Relaxed structures from a DFT study of a vacancy of Si in Si3N4 (P63/m)

They can include metastable forms and reference structures, such as a clean host or a free molecule. Learned potentials proposed many of the starting structures, and made any amorphous part.

A periodic cell (N96Si71, charge -4), relaxed in HSE06:
167
Lattice="0 -13.173 0 11.4082 -6.5865 0 -3.8027 6.5865 11.6245" pbc="T T T"
N 8.616 -15.323 0.73
Si 5.377 -14.692 0.735
Si 10.016 -14.301 0.721
N 1.36 -11.202 0.736
N 8.992 -11.199 0.74
Si -0.216 -10.474 0.732
Si 7.354 -10.52 0.683
N -0.007 -8.755 0.748
N 4.792 -8.735 0.735
Si 1.6 -8.12 0.727
Si 9.18 -8.129 0.658
Si 6.226 -7.751 0.705
N 1.445 -6.396 0.734
N 9.053 -6.387 0.703
N 5.192 -4.602 0.731
Si 3.606 -3.925 0.718
N 1.021 -2.17 0.731
N 3.791 -2.213 0.718
Si 2.425 -1.154 0.725
N 5.119 -13.006 0.759
N 7.597 -8.782 0.769
Si 9.001 -5.449 2.148
N 10.39 -17.573 2.187
Si 7.815 -15.85 2.177
N 6.229 -15.151 2.189
N 2.378 -13.378 2.181
N 10.001 -13.369 2.187
Si 5.204 -12.018 2.172
Si 2.219 -11.65 2.175
Si 9.812 -11.636 2.178
N 3.808 -10.977 2.189
N 6.607 -11.013 2.226
Si 4.017 -9.263 2.176
N 2.419 -8.576 2.191
N 10.03 -8.552 2.159
N 6.197 -6.792 2.177
Si 1.387 -5.434 2.182
Si 6.029 -5.069 2.172
N 0.008 -4.391 2.194
N 2.794 -4.422 2.163
N 7.623 -4.396 2.175
Si 0.2 -2.669 2.174
N 8.62 -15.344 3.632
Si 5.394 -14.688 3.649
Si 10.023 -14.323 3.634
N 5.214 -12.966 3.646
N 1.38 -11.201 3.631
N 8.994 -11.194 3.647
Si -0.207 -10.499 3.634
Si 7.398 -10.502 3.643
N -0.005 -8.781 3.643
N 7.605 -8.781 3.647
N 4.816 -8.75 3.636
Si 1.59 -8.105 3.638
Si 9.197 -8.114 3.609
Si 6.229 -7.739 3.627
N 1.408 -6.384 3.631
N 9.025 -6.384 3.619
N 5.195 -4.606 3.617
Si 3.601 -3.916 3.619
N 1.014 -2.171 3.628
N 3.803 -2.195 3.605
Si 2.423 -1.156 3.634
N 2.809 -4.429 5.035
Si 5.201 -12.034 5.113
Si 2.224 -11.657 5.084
N 3.816 -10.982 5.083
N 6.588 -10.985 5.097
Si 4.016 -9.264 5.089
N 2.423 -8.57 5.086
N -1.423 -6.791 5.086
N 6.202 -6.782 5.078
Si 1.405 -5.43 5.107
Si 8.987 -5.436 5.073
Si -1.581 -5.059 5.096
Si 6.008 -5.052 5.087
N 0.011 -4.392 5.087
N 7.613 -4.39 5.065
Si 0.215 -2.676 5.088
Si 7.801 -2.668 5.088
N -1.38 -1.986 5.066
N 6.226 -1.963 5.1
N 2.389 -0.206 5.081
N -1.014 2.166 5.081
N 8.626 -15.343 6.53
N 1.386 -11.19 6.523
N 8.969 -11.201 6.536
Si -0.199 -10.512 6.534
Si 7.39 -10.474 6.543
N -0.014 -8.801 6.538
N 7.601 -8.755 6.527
N 4.812 -8.735 6.537
Si 1.574 -8.108 6.539
Si 9.207 -8.122 6.529
Si -1.379 -7.74 6.541
Si 6.216 -7.715 6.543
N 1.318 -6.422 6.515
N 9.052 -6.395 6.52
N 5.19 -4.612 6.524
N 3.794 -2.195 6.488
N 0.99 -2.149 6.529
N 5.247 -12.973 6.562
Si 3.554 -3.932 6.579
Si 5.377 -1.539 6.602
Si 2.422 -1.165 6.556
N 2.669 -4.419 7.83
N 3.799 -10.959 7.949
N 7.684 -4.428 7.928
N 6.574 -10.927 7.971
Si 4.002 -9.26 7.99
N 2.418 -8.546 7.992
N -1.447 -6.801 7.994
N 6.179 -6.764 8.001
Si 1.404 -5.404 7.986
Si -1.613 -5.066 8.002
Si 6.04 -5.017 7.987
N -0.044 -4.407 8
Si 0.235 -2.705 8.003
Si 7.83 -2.712 7.978
N 6.206 -2.163 7.978
N -1.387 -2.003 7.978
N 2.34 -0.193 7.975
Si -2.376 1.126 7.982
Si 2.229 1.513 7.984
N -0.977 2.147 7.99
Si 5.201 -12.028 8.052
Si 7.358 -10.491 9.449
N -0.004 -8.786 9.442
N 7.596 -8.765 9.448
N 4.809 -8.746 9.445
Si 1.582 -8.071 9.448
Si -1.392 -7.752 9.445
Si 6.216 -7.724 9.445
N 1.351 -6.382 9.448
N -2.475 -4.632 9.448
N 5.422 -4.382 9.444
Si 5.256 -2.579 9.442
N 0.953 -2.114 9.444
N 3.745 -2.12 9.44
Si -2.2 -1.548 9.441
Si 2.46 -1.187 9.442
N -2.351 0.183 9.44
N 5.286 0.312 9.445
N 1.403 1.991 9.44
Si -0.179 2.671 9.439
N -2.772 4.373 9.443
Si 5.201 -12.027 10.836
N 3.8 -10.959 10.937
N 6.573 -10.926 10.928
Si 4.001 -9.259 10.9
N 2.418 -8.543 10.904
N -1.448 -6.801 10.897
N 6.179 -6.764 10.889
Si 1.403 -5.405 10.912
Si -1.614 -5.067 10.893
Si 6.04 -5.016 10.901
N -0.046 -4.407 10.898
Si 0.234 -2.706 10.885
Si 7.831 -2.711 10.909
N 6.207 -2.163 10.906
N -1.389 -2.004 10.906
N 2.341 -0.193 10.909
Si -2.375 1.127 10.898
Si 2.229 1.513 10.897
N -0.976 2.146 10.887
N 7.685 -4.428 10.956
N 2.669 -4.419 11.054

A periodic cell (N96Si71, net moment 2 μB), relaxed in HSE06:
167
Lattice="0 -13.173 0 11.4082 -6.5865 0 -3.8027 6.5865 11.6245" pbc="T T T"
N 8.667 -15.378 0.723
Si 5.507 -14.81 0.727
Si 10.042 -14.332 0.72
N 5.118 -13.087 0.732
N 1.38 -11.179 0.713
N 8.948 -11.21 0.725
Si -0.213 -10.502 0.722
Si 7.372 -10.487 0.726
N 0.006 -8.79 0.723
N 7.61 -8.763 0.729
N 4.843 -8.747 0.726
Si 1.595 -8.125 0.725
Si 9.225 -8.111 0.73
Si 6.231 -7.697 0.731
N 1.365 -6.407 0.726
N 9.012 -6.386 0.726
N 5.221 -4.304 0.727
Si 2.763 -3.484 0.726
N 4.429 -3.035 0.725
N 1.253 -2.524 0.732
N 10.393 -17.592 2.178
Si 7.879 -15.853 2.193
N 6.339 -15.083 2.216
N 9.982 -13.391 2.176
Si 5.167 -12.059 2.171
Si 9.771 -11.668 2.182
Si 2.221 -11.602 2.173
N 3.822 -10.973 2.154
N 6.566 -11.019 2.167
Si 4.035 -9.257 2.171
N 2.438 -8.57 2.178
N 10.107 -8.547 2.159
N 6.156 -6.718 2.159
Si 1.307 -5.484 2.203
Si 8.99 -5.439 2.179
Si 5.997 -4.964 2.181
N -0.056 -4.434 2.22
N 2.645 -4.394 2.206
N 7.625 -4.386 2.196
Si 0.277 -2.732 2.184
N 2.29 -13.291 2.347
N 3.808 -2.174 3.544
Si 5.418 -14.689 3.629
Si 10.041 -14.33 3.632
N 5.205 -12.97 3.64
N 1.368 -11.189 3.638
N 8.949 -11.206 3.636
Si -0.224 -10.5 3.636
Si 7.37 -10.49 3.623
N 0.006 -8.789 3.629
N 4.835 -8.754 3.623
N 7.609 -8.766 3.59
Si 1.599 -8.129 3.636
Si 9.225 -8.115 3.615
Si 6.226 -7.706 3.609
N 9.021 -6.39 3.629
N 5.155 -4.575 3.634
Si 3.556 -3.9 3.588
N 8.664 -15.374 3.656
N 1.398 -6.412 3.652
N 1.032 -2.196 3.659
Si 2.419 -1.156 3.677
Si 5.178 -12.017 5.087
Si 2.209 -11.668 5.09
N 3.798 -10.98 5.075
N 6.571 -10.983 5.082
Si 4.022 -9.264 5.076
N 2.435 -8.565 5.088
N -1.408 -6.791 5.074
N 6.188 -6.779 5.073
Si 1.381 -5.433 5.088
Si 8.981 -5.437 5.082
Si -1.602 -5.066 5.082
Si 5.998 -5.053 5.081
N -0.006 -4.398 5.097
N 2.781 -4.4 5.074
N 7.597 -4.396 5.081
Si 0.212 -2.684 5.102
Si 7.82 -2.683 5.09
N -1.373 -1.977 5.083
N 6.231 -1.973 5.091
N 2.387 -0.218 5.141
N -1.024 2.171 5.092
N 8.624 -15.353 6.538
N 5.213 -12.969 6.54
N 1.372 -11.204 6.541
N 8.97 -11.206 6.534
Si -0.213 -10.502 6.548
Si 7.388 -10.495 6.534
N 0.003 -8.784 6.544
N 4.826 -8.763 6.527
N 7.604 -8.778 6.528
Si 1.596 -8.107 6.538
Si 9.198 -8.108 6.534
Si -1.382 -7.745 6.52
Si 6.224 -7.734 6.526
N 1.418 -6.38 6.541
N 9.016 -6.382 6.536
N 5.169 -4.613 6.538
Si 3.582 -3.912 6.534
N 3.8 -2.196 6.545
Si 5.394 -1.521 6.546
N 1.018 -2.185 6.558
Si 2.415 -1.158 6.578
Si 5.179 -12.024 7.995
N 3.797 -10.981 7.991
N 6.578 -10.998 7.986
Si 4.024 -9.267 7.98
N 2.438 -8.555 7.988
N -1.409 -6.801 7.956
N 6.197 -6.783 7.98
Si 1.37 -5.43 7.993
Si -1.602 -5.077 7.988
Si 6.007 -5.058 7.991
N -0.01 -4.394 8.006
N 2.767 -4.399 7.993
N 7.604 -4.387 7.993
Si 0.213 -2.68 8.006
Si 7.821 -2.67 7.996
N -1.371 -1.977 7.986
N 6.23 -1.974 8.001
N 2.387 -0.196 8.022
Si -2.422 1.156 7.989
Si 2.199 1.531 7.999
N -1.02 2.182 8.004
Si 7.381 -10.493 9.438
N 4.863 -8.783 9.414
N 7.608 -8.782 9.442
Si 1.617 -8.107 9.447
Si -1.367 -7.735 9.422
Si 6.238 -7.737 9.428
N 1.386 -6.387 9.443
N -2.44 -4.592 9.432
N 5.146 -4.618 9.437
Si -2.206 -1.541 9.438
N -2.408 0.177 9.424
N 5.218 0.196 9.449
N 1.356 2.008 9.446
N -2.772 4.42 9.448
N 0.014 -8.77 9.513
Si 3.566 -3.905 9.452
N 1.03 -2.169 9.457
N 3.804 -2.182 9.492
Si 5.419 -1.528 9.469
Si 2.421 -1.121 9.482
Si -0.243 2.682 9.487
N -1.371 -6.731 10.806
Si 5.186 -12.025 10.897
N 3.822 -10.97 10.877
N 6.587 -11.003 10.895
Si 4.078 -9.264 10.877
N 2.538 -8.493 10.861
N 6.177 -6.803 10.889
Si 1.362 -5.474 10.914
Si 5.967 -5.081 10.892
Si -1.584 -5.023 10.884
N 0.018 -4.389 10.915
N 2.764 -4.437 10.91
N 7.549 -4.434 10.86
Si 0.229 -2.671 10.906
N -1.365 -1.98 10.896
N 6.301 -1.962 10.925
N 2.354 -0.131 10.929
Si -2.496 1.103 10.874
Si 2.195 1.622 10.899
N -1.16 2.195 10.869
Si -3.53 3.853 10.911

A periodic cell (N96Si71, charge -1, net moment 1 μB), relaxed in HSE06:
167
Lattice="0 -13.173 0 11.4082 -6.5865 0 -3.8027 6.5865 11.6245" pbc="T T T"
N 8.661 -15.373 0.723
Si 5.502 -14.802 0.723
Si 10.039 -14.33 0.721
N 5.149 -13.08 0.743
N 8.941 -11.209 0.726
N 1.392 -11.145 0.711
Si -0.197 -10.501 0.718
Si 7.36 -10.488 0.72
N 0.002 -8.783 0.724
N 7.61 -8.761 0.729
N 4.841 -8.735 0.727
Si 1.594 -8.121 0.721
Si 9.226 -8.111 0.728
Si 6.231 -7.695 0.729
N 1.357 -6.402 0.726
N 9.014 -6.384 0.725
N 5.222 -4.303 0.726
Si 2.762 -3.483 0.72
N 4.428 -3.035 0.729
N 1.251 -2.536 0.738
N 10.396 -17.588 2.175
Si 7.877 -15.85 2.193
N 6.334 -15.089 2.217
N 9.975 -13.391 2.18
Si 5.17 -12.056 2.17
Si 9.765 -11.668 2.184
Si 2.218 -11.591 2.152
N 3.826 -10.969 2.16
N 6.566 -11.009 2.172
Si 4.036 -9.255 2.167
N 2.441 -8.559 2.177
N 10.106 -8.547 2.159
N 6.159 -6.714 2.159
Si 1.304 -5.482 2.201
Si 8.995 -5.435 2.176
Si 5.999 -4.961 2.179
N -0.062 -4.437 2.225
N 2.645 -4.397 2.204
N 7.628 -4.384 2.195
Si 0.276 -2.736 2.184
N 2.244 -13.269 2.37
N 3.803 -2.171 3.54
Si 5.415 -14.686 3.627
Si 10.04 -14.33 3.639
N 5.214 -12.968 3.643
N 1.378 -11.179 3.636
N 8.948 -11.207 3.641
Si -0.219 -10.5 3.632
Si 7.372 -10.486 3.624
N 0.007 -8.788 3.627
N 7.611 -8.761 3.593
N 4.836 -8.75 3.623
Si 1.6 -8.128 3.634
Si 9.228 -8.113 3.614
Si 6.227 -7.703 3.608
N 9.024 -6.388 3.626
N 5.155 -4.574 3.632
Si 3.554 -3.898 3.584
N 8.662 -15.373 3.656
N 1.396 -6.41 3.652
N 1.032 -2.212 3.663
Si 2.408 -1.157 3.67
Si 5.184 -12.015 5.088
Si 2.213 -11.664 5.084
N 3.803 -10.979 5.077
N 6.574 -10.978 5.085
Si 4.023 -9.263 5.075
N 2.436 -8.565 5.085
N -1.411 -6.795 5.083
N 6.187 -6.778 5.073
Si 1.382 -5.434 5.089
Si 8.982 -5.436 5.079
Si -1.603 -5.071 5.09
Si 5.998 -5.051 5.08
N -0.007 -4.403 5.098
N 2.782 -4.398 5.071
N 7.597 -4.396 5.076
Si 0.213 -2.691 5.104
Si 7.82 -2.681 5.092
N -1.371 -1.976 5.082
N 6.229 -1.973 5.09
N 2.383 -0.217 5.134
N -1.02 2.169 5.087
N 8.624 -15.359 6.538
N 5.219 -12.966 6.541
N 1.374 -11.203 6.537
N 8.975 -11.202 6.538
Si -0.213 -10.5 6.545
Si 7.395 -10.495 6.539
N 0.002 -8.784 6.536
N 4.826 -8.761 6.526
N 7.605 -8.775 6.528
Si 1.595 -8.109 6.538
Si 9.201 -8.107 6.535
Si -1.385 -7.742 6.544
Si 6.224 -7.733 6.527
N 1.428 -6.381 6.539
N 9.013 -6.382 6.531
N 5.167 -4.611 6.536
Si 3.582 -3.906 6.532
N 3.802 -2.19 6.538
Si 5.398 -1.52 6.547
N 1.019 -2.185 6.557
Si 2.414 -1.156 6.574
Si 5.185 -12.019 7.996
N 3.799 -10.981 7.99
N 6.58 -10.992 7.988
Si 4.02 -9.265 7.98
N 2.435 -8.562 7.984
N -1.419 -6.802 7.97
N 6.19 -6.783 7.979
Si 1.378 -5.432 7.995
Si -1.599 -5.083 8.006
Si 6.003 -5.056 7.991
N -0.003 -4.396 8
N 2.768 -4.387 7.987
N 7.598 -4.392 7.984
Si 0.215 -2.684 8.008
Si 7.831 -2.674 8.005
N -1.366 -1.967 7.984
N 6.233 -1.977 8.001
N 2.391 -0.194 8.017
Si -2.426 1.156 7.986
Si 2.199 1.533 7.998
N -1.02 2.173 7.996
Si 7.402 -10.493 9.439
N 4.858 -8.779 9.415
N 7.605 -8.776 9.441
Si 1.602 -8.106 9.444
Si 6.235 -7.735 9.43
N 1.437 -6.385 9.431
N -2.422 -4.557 9.428
N 5.141 -4.617 9.438
Si -2.206 -1.539 9.438
N -2.417 0.18 9.42
N 5.22 0.198 9.448
N 1.353 2.003 9.442
N -2.76 4.392 9.441
N 0.01 -8.774 9.491
Si -1.373 -7.686 9.509
Si 3.555 -3.907 9.459
N 1.029 -2.16 9.455
N 3.804 -2.18 9.491
Si 5.421 -1.528 9.468
Si 2.42 -1.119 9.48
Si -0.247 2.698 9.478
N -1.333 -6.727 10.822
Si 5.194 -12.019 10.895
N 3.825 -10.969 10.876
N 6.592 -10.998 10.893
Si 4.071 -9.261 10.876
N 2.53 -8.501 10.859
N 6.171 -6.799 10.891
Si 1.312 -5.482 10.907
Si -1.584 -5.117 10.882
Si 5.966 -5.075 10.893
N 0.004 -4.368 10.917
N 2.745 -4.435 10.91
N 7.546 -4.429 10.863
Si 0.223 -2.673 10.906
N 6.3 -1.962 10.925
N -1.358 -1.948 10.895
N 2.358 -0.128 10.927
Si -2.498 1.108 10.871
Si 2.195 1.625 10.895
N -1.156 2.191 10.866
Si -3.52 3.864 10.901

A periodic cell (N96Si71, charge -2), relaxed in HSE06:
167
Lattice="0 -13.173 0 11.4082 -6.5865 0 -3.8027 6.5865 11.6245" pbc="T T T"
N 8.655 -15.369 0.725
Si 5.491 -14.792 0.728
Si 10.039 -14.334 0.723
N 5.186 -13.072 0.73
N 1.388 -11.183 0.73
N 8.933 -11.207 0.727
Si -0.179 -10.514 0.729
Si 7.345 -10.491 0.728
N 0.003 -8.787 0.724
N 7.604 -8.761 0.731
N 4.834 -8.73 0.728
Si 1.593 -8.116 0.726
Si 9.219 -8.11 0.729
Si 6.224 -7.697 0.73
N 1.35 -6.395 0.726
N 9.014 -6.381 0.727
N 5.218 -4.301 0.727
Si 2.755 -3.466 0.727
N 4.424 -3.032 0.728
N 1.237 -2.539 0.729
N 10.394 -17.581 2.182
Si 7.866 -15.846 2.195
N 6.323 -15.095 2.222
N 9.97 -13.387 2.177
Si 5.116 -12.068 2.175
Si 2.217 -11.716 2.184
Si 9.762 -11.663 2.183
N 3.806 -10.956 2.168
N 6.545 -11.011 2.174
Si 4.023 -9.263 2.17
N 2.443 -8.533 2.178
N 10.099 -8.546 2.158
N 6.159 -6.714 2.159
Si 1.302 -5.473 2.205
Si 8.998 -5.429 2.179
Si 5.994 -4.961 2.181
N -0.066 -4.43 2.223
N 2.642 -4.387 2.209
N 7.625 -4.383 2.196
Si 0.279 -2.723 2.187
N 2.485 -13.315 2.298
Si 5.402 -14.691 3.638
Si 10.034 -14.324 3.636
N 8.942 -11.203 3.64
N 1.382 -11.142 3.649
Si -0.201 -10.495 3.637
Si 7.357 -10.489 3.619
N -0.002 -8.776 3.628
N 7.607 -8.761 3.594
N 4.83 -8.743 3.625
Si 1.596 -8.126 3.634
Si 9.224 -8.112 3.613
Si 6.221 -7.704 3.608
N 9.021 -6.386 3.627
N 5.15 -4.588 3.635
Si 3.552 -3.887 3.599
N 3.813 -2.19 3.607
Si 2.429 -1.102 3.595
N 8.656 -15.367 3.656
N 5.247 -12.969 3.656
N 1.388 -6.405 3.654
N 1.04 -2.198 3.651
Si 5.182 -12.016 5.089
Si 2.205 -11.668 5.072
N 3.803 -10.978 5.088
N 6.571 -10.97 5.091
Si 4.02 -9.265 5.074
N 2.439 -8.551 5.087
N -1.419 -6.787 5.079
N 6.189 -6.778 5.076
Si 1.376 -5.431 5.091
Si 8.985 -5.431 5.079
Si -1.605 -5.061 5.09
Si 5.996 -5.052 5.08
N -0.009 -4.394 5.097
N 2.778 -4.408 5.081
N 7.596 -4.396 5.077
Si 0.226 -2.677 5.087
Si 7.818 -2.681 5.092
N -1.37 -1.973 5.08
N 6.233 -1.976 5.1
N 2.382 -0.214 5.131
N -1.024 2.177 5.089
N 8.625 -15.362 6.538
N 5.225 -12.965 6.548
N 1.374 -11.199 6.541
N 8.975 -11.197 6.543
Si -0.21 -10.5 6.545
Si 7.394 -10.492 6.541
N 0.001 -8.782 6.532
N 4.825 -8.76 6.528
N 7.606 -8.772 6.531
Si 1.593 -8.107 6.537
Si 9.204 -8.106 6.533
Si -1.387 -7.741 6.535
Si 6.223 -7.733 6.528
N 1.418 -6.38 6.542
N 9.014 -6.38 6.531
N 5.164 -4.612 6.537
Si 3.578 -3.901 6.535
Si 5.395 -1.52 6.55
N 1.019 -2.184 6.554
N 3.802 -2.188 6.557
Si 2.413 -1.149 6.558
Si 5.185 -12.017 7.998
N 3.798 -10.98 7.996
N 6.58 -10.988 7.993
Si 4.018 -9.264 7.98
N 2.435 -8.559 7.984
N -1.424 -6.802 7.957
N 6.188 -6.782 7.982
Si 1.376 -5.431 7.997
Si -1.601 -5.083 8.013
Si 6 -5.056 7.992
N -0.005 -4.395 8.002
N 2.766 -4.386 7.989
N 7.596 -4.393 7.981
Si 0.216 -2.683 8.005
Si 7.829 -2.675 8.002
N -1.366 -1.964 7.985
N 6.232 -1.977 8.004
N 2.388 -0.195 8.016
Si -2.426 1.157 7.986
Si 2.197 1.531 7.995
N -1.021 2.173 7.997
Si 7.404 -10.493 9.446
N 4.854 -8.777 9.417
N 7.604 -8.773 9.442
Si 1.6 -8.105 9.444
Si 6.232 -7.736 9.432
N 1.443 -6.384 9.43
N -2.423 -4.556 9.436
N 5.137 -4.617 9.438
Si -2.206 -1.538 9.441
N -2.417 0.182 9.422
N 1.351 1.999 9.444
N -2.763 4.388 9.436
N 0.01 -8.778 9.476
Si -1.373 -7.689 9.492
Si 3.551 -3.902 9.46
N 1.026 -2.159 9.456
N 3.803 -2.176 9.493
Si 5.419 -1.525 9.469
Si 2.416 -1.118 9.477
N 5.222 0.201 9.452
Si -0.248 2.697 9.479
N -1.318 -6.729 10.789
Si 5.196 -12.015 10.9
N 3.824 -10.969 10.879
N 6.591 -10.993 10.899
Si 4.064 -9.259 10.879
N 2.522 -8.508 10.86
N 6.167 -6.8 10.893
Si 1.313 -5.482 10.91
Si -1.586 -5.13 10.901
Si 5.959 -5.075 10.895
N 0.002 -4.37 10.918
N 2.741 -4.425 10.907
N 7.539 -4.43 10.855
Si 0.22 -2.677 10.91
N 6.295 -1.961 10.925
N -1.361 -1.946 10.897
N 2.356 -0.127 10.928
Si -2.501 1.114 10.873
Si 2.192 1.626 10.897
N -1.16 2.199 10.869
Si -3.525 3.864 10.898

A periodic cell (N96Si71, charge -3, net moment 1 μB), relaxed in HSE06:
167
Lattice="0 -13.173 0 11.4082 -6.5865 0 -3.8027 6.5865 11.6245" pbc="T T T"
N 8.634 -15.379 0.722
Si 5.442 -14.684 0.725
Si 10.022 -14.353 0.721
N 5.269 -12.961 0.727
N 1.398 -11.185 0.73
N 8.94 -11.229 0.722
Si -0.174 -10.519 0.729
Si 7.364 -10.496 0.724
N 0.003 -8.788 0.723
N 7.621 -8.781 0.729
N 4.833 -8.73 0.728
Si 1.591 -8.104 0.726
Si 9.218 -8.109 0.727
Si 6.242 -7.72 0.73
N 1.37 -6.382 0.724
N 9.026 -6.382 0.727
N 5.211 -4.602 0.726
Si 2.713 -3.347 0.724
N 1.139 -2.514 0.726
N 3.964 -2.275 0.724
Si 5.987 -5.045 2.123
N 10.401 -17.586 2.183
Si 7.825 -15.864 2.183
N 6.281 -15.105 2.195
N 9.965 -13.402 2.17
Si 5.142 -12.027 2.178
Si 2.226 -11.713 2.189
Si 9.77 -11.68 2.18
N 6.563 -10.982 2.184
N 3.808 -10.943 2.177
Si 4.023 -9.252 2.173
N 10.077 -8.554 2.166
N 2.441 -8.529 2.177
N 6.228 -6.79 2.188
Si 1.331 -5.445 2.195
Si 8.992 -5.427 2.181
N -0.067 -4.44 2.231
N 7.619 -4.397 2.21
N 2.636 -4.317 2.193
Si 0.249 -2.725 2.188
N 2.488 -13.31 2.311
N 8.636 -15.37 3.64
Si 5.392 -14.692 3.625
Si 10.021 -14.337 3.628
N 5.256 -12.962 3.646
N 8.951 -11.223 3.64
Si -0.198 -10.497 3.638
Si 7.377 -10.497 3.631
N -0.003 -8.775 3.626
N 4.831 -8.753 3.635
N 7.626 -8.783 3.632
Si 1.595 -8.119 3.631
Si 9.226 -8.113 3.623
Si 6.24 -7.738 3.625
N 1.411 -6.395 3.64
N 9.034 -6.389 3.632
N 5.153 -4.637 3.613
Si 3.578 -3.893 3.583
N 1.025 -2.192 3.647
Si 2.431 -1.115 3.596
N 1.386 -11.14 3.655
N 3.813 -2.196 3.659
Si 5.185 -12.022 5.087
Si 2.205 -11.676 5.079
N 3.804 -10.986 5.092
N 6.577 -10.98 5.095
Si 4.018 -9.273 5.078
N 2.439 -8.553 5.086
N -1.417 -6.798 5.071
N 6.203 -6.797 5.085
Si 1.388 -5.431 5.084
Si 8.987 -5.435 5.081
Si -1.596 -5.073 5.088
Si 5.996 -5.071 5.058
N -0.003 -4.401 5.097
N 2.787 -4.414 5.071
N 7.596 -4.405 5.079
Si 0.229 -2.682 5.086
Si 7.813 -2.69 5.082
N -1.366 -1.979 5.088
N 6.235 -1.976 5.088
N 2.379 -0.22 5.131
N -1.022 2.175 5.092
N 8.627 -15.371 6.527
N 5.228 -12.972 6.544
N 1.377 -11.209 6.55
N 8.98 -11.205 6.539
Si -0.205 -10.505 6.55
Si 7.399 -10.5 6.544
N 0.003 -8.788 6.517
N 4.825 -8.769 6.534
N 7.61 -8.781 6.542
Si 1.594 -8.112 6.538
Si 9.206 -8.11 6.538
Si -1.385 -7.75 6.527
Si 6.226 -7.745 6.534
N 1.419 -6.385 6.535
N 9.02 -6.385 6.535
N 5.171 -4.625 6.526
Si 3.587 -3.911 6.521
Si 5.397 -1.528 6.539
N 1.022 -2.193 6.553
N 3.806 -2.198 6.555
Si 2.419 -1.159 6.553
N -1.428 -6.809 7.947
Si 5.183 -12.022 7.996
N 3.796 -10.989 7.991
N 6.581 -10.992 7.993
Si 4.011 -9.274 7.986
N 2.435 -8.559 7.986
N 6.191 -6.794 7.985
Si 1.381 -5.437 7.992
Si -1.598 -5.092 8.011
Si 6.009 -5.067 7.981
N -0.003 -4.403 7.995
N 2.774 -4.398 7.976
N 7.603 -4.4 7.975
Si 0.216 -2.691 8.002
Si 7.832 -2.68 7.994
N -1.365 -1.968 7.99
N 6.237 -1.983 7.991
N 2.401 -0.212 8.008
Si -2.413 1.157 7.989
Si 2.194 1.513 8.014
N -1.013 2.17 8.001
Si 7.406 -10.495 9.447
N 0.011 -8.783 9.414
N 4.834 -8.779 9.427
N 7.602 -8.773 9.443
Si 1.59 -8.106 9.449
Si 6.219 -7.749 9.436
N 1.451 -6.377 9.432
N -2.419 -4.555 9.431
N 5.147 -4.638 9.428
Si 3.572 -3.911 9.44
N 1.028 -2.17 9.447
Si -2.207 -1.532 9.444
N -2.392 0.192 9.432
N 5.234 0.197 9.446
N -2.778 4.394 9.432
Si -1.372 -7.703 9.483
N 3.822 -2.198 9.453
Si 5.421 -1.527 9.455
Si 2.436 -1.152 9.46
N 1.354 1.952 9.464
Si -0.222 2.692 9.49
N -1.314 -6.725 10.767
N 7.539 -4.44 10.842
Si 5.189 -12.013 10.897
N 3.816 -10.983 10.863
N 6.597 -10.998 10.899
Si 4.022 -9.277 10.887
N 2.479 -8.518 10.879
N 6.163 -6.815 10.894
Si 1.339 -5.441 10.899
Si -1.576 -5.128 10.897
Si 5.967 -5.093 10.889
N 0.005 -4.357 10.907
N 2.761 -4.397 10.889
Si 0.22 -2.667 10.907
N 6.274 -1.968 10.913
N -1.363 -1.942 10.899
N 2.425 -0.204 10.897
Si -2.472 1.142 10.879
N -1.167 2.269 10.88
Si -3.555 3.862 10.89
Si 2.184 1.541 10.953
